Relaxed point defects in Hf2Ta4Rh5Ir2Sb7 (P1)

Each is one defect in a periodic cell, named by the atoms that it adds and removes. Nearby atoms may have rearranged, and its site needn't be the most stable one. Unless it was free, the lattice is the bulk crystal's, which may come from another functional.

One Rh vacancy (Hf6Ir6Rh14Sb21Ta12, net moment 1 μB), relaxed in r2SCAN:
59
Lattice="5.0627 5.9664 7.3261 -8.8314 -1.4934 7.3265 -8.8019 -10.4518 14.6567" pbc="T T T"
Rh 1.293 1.58 2.016
Rh -1.235 -0.198 4.77
Sb -3.705 -0.713 5.799
Sb -0.051 1.058 6.842
Rh -3.958 -2.034 8.16
Hf -5.041 0.434 8.375
Sb -6.457 -2.329 8.893
Ta -7.556 -5.128 9.446
Ta -1.24 2.316 9.435
Sb -2.468 -0.475 9.783
Ir -3.719 2.005 10.184
Ta -3.784 -3.19 10.439
Ta 2.53 4.271 10.438
Sb -5.004 -5.929 11.004
Rh -6.297 -3.642 11.27
Rh 0.008 3.817 11.269
Ta -7.573 -1.291 11.53
Rh -2.484 -1.705 12.099
Sb -8.812 -4.031 12.188
Sb -2.511 3.418 12.18
Hf -3.733 0.588 12.527
Sb -4.965 -2.247 13.164
Ir -6.356 0.197 13.328
Ta 0.009 2.486 13.644
Ta -6.219 -4.914 13.706
Sb -7.61 -7.911 14.17
Sb -1.291 -0.44 14.155
Rh -8.628 -5.513 14.432
Rh -2.368 1.93 14.422
Sb -11.244 -5.655 15.112
Sb -4.964 1.792 15.118
Hf -6.219 -1.163 15.69
Sb -7.495 -3.841 16.211
Rh -8.742 -1.434 16.643
Rh -1.222 -1.422 16.654
Ta -8.793 -6.615 16.77
Sb -10.046 -9.421 17.118
Sb -3.772 -2.003 17.076
Ir -11.288 -6.953 17.504
Ir -4.976 0.514 17.513
Ta -4.965 -4.649 17.684
Sb -6.238 -7.402 18.349
Sb -7.504 0.036 18.327
Rh -7.578 -5.133 18.6
Ta -8.809 -2.797 18.846
Rh -3.724 -3.21 19.41
Sb -10.079 -5.537 19.498
Hf -11.307 -8.355 19.874
Hf -4.955 -0.892 19.866
Sb -6.189 -3.715 20.435
Ir -13.924 -8.753 20.633
Ir -7.587 -1.295 20.638
Ta -7.568 -6.472 20.971
Rh -9.966 -7.017 21.764
Sb -12.599 -7.032 22.464
Rh -6.459 -5.027 22.806
Hf -7.541 -2.57 23.023
Sb -8.951 -5.326 23.55
Ta -10.067 -4.283 26.179
